Relaxed surfaces of HfMoTa4As6 (P3m1)

Miller indices refer to the conventional cell with roughly a = 3.4 Å, c = 20.7 Å. A slab's termination, or an adsorbate's site, needn't be the most stable one. Unless it was free, the lattice is the bulk crystal's, which may come from another functional.

A (01-11) slab (24 As, 4 Hf, 4 Mo and 16 Ta atoms), relaxed in r2SCAN with the first 18 atoms held:
48
Lattice="3.4131 0 0 -1.7066 21.0147 0 0 0 26.9515" pbc="T T F"
Ta 0 14.48 11.41
As 1.707 19.712 11.662
Ta 0 11.063 11.896
As 1.707 16.313 12.145
Ta 0 7.648 12.381
As 1.707 12.901 12.629
Mo 0 4.316 12.854
As 1.707 9.488 13.114
Hf 0 0.804 13.353
As 1.707 6.08 13.599
Ta 1.707 18.31 13.851
As 1.707 2.84 14.059
Ta 1.707 14.896 14.337
As 0 20.128 14.588
Ta 1.707 11.478 14.822
As 0 16.729 15.071
Ta 1.707 8.064 15.307
As 0 13.317 15.556
As 1.707 3.923 7.568
As 0 20.957 7.721
As 0 17.453 8.135
Hf 0 2.023 8.376
As 0 14.022 8.639
Ta 1.707 19.32 8.948
As 0 10.536 9.153
Ta 1.707 15.872 9.443
Ta 1.707 12.455 9.922
Mo 1.707 3.867 10.059
Hf 1.707 0.403 10.463
Ta 1.707 9.123 10.537
As 0 5.703 10.601
Ta 0 17.878 10.901
As 0 2.36 11.172
Mo 1.707 4.7 15.785
As 0 9.909 16.034
Hf 1.707 1.162 16.358
As 0 6.51 16.456
Ta 0 18.715 16.781
As 0 3.24 17.091
Ta 0 15.309 17.248
As 1.707 20.519 17.617
Ta 0 11.909 17.729
As 1.707 17.13 18.054
Ta 0 8.523 18.202
Mo 0 5.275 18.511
As 1.707 13.723 18.551
As 1.707 10.307 19.034
As 1.707 6.792 19.365
